Relaxed structures from a DFT study of Cl on N's site in a stack of orthorhombic Hf0.5Zr0.5O2 between TiN(111) electrodes with 5.6 more O per nm²

They can include metastable forms and reference structures, such as a clean host or a free molecule. Learned potentials proposed many of the starting structures, and made any amorphous part.

A periodic cell (ClHf36N59O162Ti80Zr36), relaxed in r2SCAN:
374
Lattice="15.1531 0 0 0 10.5307 0 -0.4786 1.3889 25.1728" pbc="T T T"
Ti 1.734 2.491 0.022
Ti 7.717 2.507 0.007
Ti 4.694 2.552 0.009
Ti 9.206 5.077 0.021
Ti 12.306 5.232 0.013
Ti 1.708 7.781 0.031
Ti 4.683 7.827 0.007
Ti 10.747 7.803 0.009
Ti 9.215 10.341 0.028
Ti 3.179 10.356 0.038
Ti 3.218 5.124 0.068
N 13.777 0.833 1.029
N 12.266 3.446 0.993
N 1.683 0.764 1.119
N 4.717 0.78 1.101
N 7.717 0.77 1.118
N 10.735 0.767 1.093
N 0.195 3.436 1.06
N 6.214 3.421 1.105
N 1.665 6.01 1.095
N 7.719 6.037 1.112
N 10.764 6.006 1.059
N 4.718 6.056 1.125
N 13.79 6.066 1.107
N 9.238 8.628 1.143
N 0.147 8.694 1.057
N 6.231 8.685 1.091
N 12.28 8.708 1.063
N 3.211 3.394 1.151
N 9.208 3.361 1.152
N 3.19 8.648 1.159
Ti 0.123 1.654 2.241
Ti 13.804 4.299 2.243
Ti 13.783 9.607 2.229
Ti 3.207 1.644 2.267
Ti 9.242 1.639 2.291
Ti 6.227 1.664 2.308
Ti 12.281 1.683 2.258
Ti 1.671 4.276 2.296
Ti 4.724 4.281 2.315
Ti 7.712 4.278 2.306
Ti 10.739 4.268 2.263
Ti 0.151 6.909 2.256
Ti 3.193 6.905 2.296
Ti 6.218 6.924 2.318
Ti 9.254 6.911 2.293
Ti 12.285 6.937 2.299
Ti 7.725 9.547 2.304
Ti 1.682 9.563 2.315
Ti 4.72 9.558 2.283
Ti 10.752 9.56 2.273
N 10.759 2.535 3.521
N 1.662 2.574 3.512
N 13.783 2.557 3.496
N 9.244 5.146 3.544
N 0.144 5.181 3.524
N 12.278 5.172 3.513
N 1.657 7.804 3.545
N 4.75 7.778 3.539
N 10.757 7.801 3.532
N 13.754 7.801 3.486
N 0.147 10.442 3.534
N 9.242 10.412 3.548
N 12.274 10.453 3.506
N 4.718 2.524 3.551
N 7.735 2.517 3.559
N 6.225 5.141 3.563
N 3.195 5.169 3.552
N 7.739 7.781 3.557
N 3.183 10.427 3.567
N 6.223 10.415 3.559
Ti 1.646 0.996 4.645
Ti -0.025 8.574 4.628
Ti 13.796 0.797 4.733
Ti 12.263 3.437 4.744
Ti 3.366 8.569 4.659
Ti 9.236 8.646 4.749
Ti 4.697 0.772 4.789
Ti 7.74 0.753 4.819
Ti 10.748 0.789 4.786
Ti 0.101 3.44 4.775
Ti 3.227 3.432 4.787
Ti 6.248 3.365 4.827
Ti 9.25 3.406 4.779
Ti 4.735 6.013 4.791
Ti 7.729 6.016 4.823
Ti 10.753 6.044 4.792
Ti 13.794 6.048 4.777
Ti 1.659 6.065 4.79
Ti 6.266 8.643 4.849
Ti 12.248 8.701 4.773
N 0.141 1.706 5.942
N 3.179 1.69 5.904
N 12.255 1.716 5.934
N 10.76 4.322 5.94
N 3.203 6.928 5.946
N 12.278 6.956 5.94
N 13.77 9.549 5.935
N 6.232 1.629 6.022
N 9.259 1.645 5.953
N 7.739 4.232 6.044
N 1.65 4.288 5.955
N 4.709 4.251 5.999
N 13.781 4.303 5.995
N 0.141 6.939 5.95
N 6.217 6.881 6.016
N 9.261 6.911 5.967
N 4.715 9.516 5.965
N 7.762 9.501 6.04
N 10.761 9.599 5.954
Cl 1.619 9.555 6.135
Ti 1.725 2.537 7.029
Ti 10.738 2.595 7.036
Ti 12.236 5.219 7.038
Ti 10.778 7.849 7.032
Ti 7.784 2.429 7.124
Ti 4.658 2.458 7.124
Ti 13.767 2.486 7.1
Ti 6.203 5.136 7.088
Ti 0.188 5.224 7.107
Ti 3.151 5.201 7.063
Ti 9.268 5.177 7.087
Ti 7.754 7.692 7.115
Ti 4.673 7.784 7.08
Ti 13.783 7.8 7.072
Ti 6.198 10.395 7.119
Ti 9.267 10.464 7.083
Ti 12.306 10.516 7.088
Ti 3.426 10.615 7.147
Ti 1.685 7.483 7.233
Ti 14.99 10.628 7.207
O 1.58 0.909 8.331
O 10.744 0.866 8.273
O 3.218 3.451 8.274
O 12.28 3.513 8.311
O 10.746 6.144 8.282
O 12.271 8.749 8.308
O 3.237 8.753 8.297
O 7.643 0.61 8.496
O 6.398 3.228 8.538
O 9.363 3.27 8.535
O -0.077 3.431 8.531
O 1.752 5.817 8.524
O 4.597 5.899 8.499
O 7.579 5.873 8.494
O 13.934 6.045 8.527
O 6.375 8.524 8.526
O 9.352 8.514 8.515
O 4.642 0.668 8.593
O -0.116 8.753 8.566
O 13.826 0.937 8.679
Hf 0.443 1.799 9.815
Hf 13.446 4.401 9.79
Hf 0.442 7.046 9.78
Hf 13.437 9.657 9.783
Hf 5.858 1.616 9.949
Hf 8.028 4.2 9.871
Hf 5.833 6.837 9.895
Hf 8.02 9.47 9.851
Hf 10.605 1.941 10.01
Hf 3.209 4.637 9.979
Hf 10.574 7.196 10.025
Hf 3.299 9.83 10.048
O 12.049 5.776 10.616
O 1.838 8.453 10.64
O 1.81 3.216 10.654
O 9.233 5.749 10.724
O 12.05 11.064 10.666
O 4.563 3.151 10.771
O 4.616 8.411 10.812
O 12.011 8.505 10.832
O 9.292 11.072 10.772
O 1.9 0.643 10.87
O 12.012 3.237 10.857
O 6.63 5.215 10.882
O 7.219 7.838 10.927
O 6.691 10.504 10.933
O 7.201 2.641 10.995
O 1.858 5.943 10.972
O 14.499 3.187 11.169
O 14.517 5.797 11.155
O 4.386 5.941 11.221
O 14.508 8.429 11.176
O 9.433 8.639 11.19
O 14.559 11.068 11.174
O 4.428 0.679 11.294
O 9.48 3.297 11.253
Zr 3.052 2.133 12.087
Zr 10.846 4.691 12.092
Zr 3.058 7.384 12.112
Zr 10.84 10.003 12.081
Zr 13.039 1.9 12.152
Zr 0.86 4.571 12.202
Zr 13.04 7.189 12.161
Zr 0.887 9.824 12.171
O 10.643 6.808 12.277
Zr 8.441 1.694 12.428
Zr 5.448 4.329 12.396
Zr 8.445 7.02 12.411
Zr 5.45 9.635 12.453
O 1.634 3.068 13.446
O 11.814 3.195 13.406
O 12.389 5.632 13.378
O 7.077 5.771 13.408
O 6.885 8.396 13.429
O 11.893 8.533 13.421
O 12.285 10.977 13.431
O 2.1 11.111 13.448
O 6.848 3.133 13.477
O 2.117 5.852 13.481
O 1.632 8.338 13.451
O 7.01 11.029 13.455
O 4.296 2.66 13.698
O 4.318 7.942 13.71
O 9.593 10.535 13.688
O 9.657 5.196 13.778
O 14.182 2.437 13.899
O 14.184 7.692 13.902
O -0.243 10.35 13.905
O -0.21 5.068 13.955
O 9.199 2.573 14.097
O 4.706 5.244 14.078
O 9.191 7.866 14.127
O 4.679 10.512 14.132
Hf 10.899 1.599 14.615
Hf 10.92 6.87 14.563
Hf 0.71 1.565 14.71
Hf 5.806 1.647 14.742
Hf 3.018 4.245 14.654
Hf 13.236 4.18 14.673
Hf 8.086 4.252 14.723
Hf 0.712 6.835 14.723
Hf 5.838 6.889 14.712
Hf 3.002 9.506 14.675
Hf 8.078 9.536 14.73
Hf 13.24 9.486 14.692
O 11.84 2.965 15.905
O 12.185 5.611 15.853
O 11.829 8.235 15.9
O 12.185 10.865 15.929
O 1.736 2.958 15.963
O 6.773 3.006 16.013
O 2.091 5.59 15.991
O 7.123 5.638 15.963
O 1.74 8.221 15.975
O 6.777 8.275 15.986
O 2.076 10.858 15.987
O 7.119 10.913 15.984
O 9.823 6.356 16.343
O 9.811 1.074 16.38
O 4.113 3.707 16.4
O 4.099 8.979 16.423
O 14.233 8.958 16.45
O -0.304 1.04 16.463
O 4.772 1.131 16.526
O 9.129 3.743 16.478
O 14.211 3.688 16.465
O -0.291 6.314 16.473
O 4.778 6.395 16.484
O 9.122 9.035 16.49
Zr 13.185 1.931 17.215
Zr 8.183 1.955 17.244
Zr 10.82 4.598 17.156
Zr 8.208 7.215 17.235
Zr 13.19 7.215 17.181
Zr 10.807 9.853 17.217
Zr 3.098 1.964 17.283
Zr 0.717 4.569 17.264
Zr 5.739 4.595 17.263
Zr 3.114 7.215 17.274
Zr 0.716 9.84 17.295
Zr 5.738 9.857 17.259
O 12.185 5.855 18.415
O 11.814 3.221 18.46
O 7.127 5.905 18.518
O 11.838 8.485 18.461
O 12.177 11.127 18.524
O 7.134 11.157 18.532
O 1.745 3.263 18.576
O 6.794 3.275 18.578
O 2.074 5.888 18.572
O 1.76 8.528 18.584
O 6.781 8.533 18.574
O 2.064 11.166 18.581
O 14.238 2.532 18.941
O 9.776 5.199 18.875
O 14.235 7.839 18.933
O 9.182 2.548 18.982
O 4.134 2.592 19.025
O -0.322 5.191 18.985
O 4.705 5.209 18.987
O 9.195 7.829 18.961
O 4.146 7.85 19.015
O -0.315 10.449 19.032
O 9.788 10.45 18.967
O 4.716 10.473 19.001
Hf 13.148 4.269 19.695
Hf 10.88 6.904 19.712
Hf 0.691 1.671 19.817
Hf 5.804 1.672 19.768
Hf 10.835 1.663 19.763
Hf 3.078 4.302 19.838
Hf 8.196 4.306 19.783
Hf 0.682 6.926 19.77
Hf 5.809 6.933 19.77
Hf 8.157 9.545 19.791
Hf 13.156 9.523 19.753
Hf 3.118 9.551 19.836
O 12.165 5.607 20.929
O 11.826 2.981 21.032
O 11.802 8.253 21.016
O 7.094 5.584 21.066
O 7.1 10.859 21.075
O 12.192 10.932 21.128
O 1.689 2.984 21.167
O 6.753 2.988 21.175
O 2.061 5.627 21.165
O 6.788 8.221 21.19
O 1.675 8.253 21.179
O 2.111 10.875 21.165
O 14.193 3.636 21.347
O 9.699 6.251 21.285
O 9.212 3.626 21.434
O -0.356 6.346 21.413
O 4.721 6.289 21.411
O 14.145 8.966 21.422
O 9.727 11.527 21.398
O 4.743 11.565 21.426
O 4.111 3.649 21.541
O 4.122 8.882 21.546
O 9.196 8.888 21.465
O -0.315 11.548 21.518
Zr 8.186 1.929 22.23
Zr 10.809 9.811 22.211
Zr 3.138 1.927 22.255
Zr 13.26 2.052 22.332
Zr 10.836 4.671 22.28
Zr 3.126 7.113 22.302
Zr 8.209 7.1 22.269
Zr 0.59 9.797 22.257
Zr 0.451 4.695 22.357
Zr 5.688 4.678 22.38
Zr 5.683 9.923 22.388
Zr 13.246 7.248 22.504
O 11.687 6.257 23.309
O 14.046 5.47 23.612
O 11.839 3.178 23.724
O 7.021 5.822 23.738
O 11.855 8.779 23.691
O -0.282 3.008 23.818
O 9.555 5.281 23.786
O -0.248 8.384 23.803
O 7.174 10.997 23.772
O 5.73 3.183 23.889
O 1.449 5.679 23.907
O 4.225 5.694 23.859
O 5.725 8.46 23.909
O 1.229 10.896 23.917
O 4.229 10.936 23.86
O 13.328 11.149 23.875
O 8.663 2.833 23.986
O 2.737 2.952 23.976
O 8.727 8.176 23.969
O 2.725 8.255 23.97
O 10.229 10.881 23.953
Ti 13.397 3.981 25.078
Ti -0.347 6.615 25.094
Ti 13.304 9.186 25.089
Ti -0.28 11.863 25.132
Ti 11.769 11.855 25.14
Ti 10.191 3.889 25.158
Ti 5.705 6.577 25.158
Ti 7.27 9.167 25.17
Ti 5.728 11.839 25.152
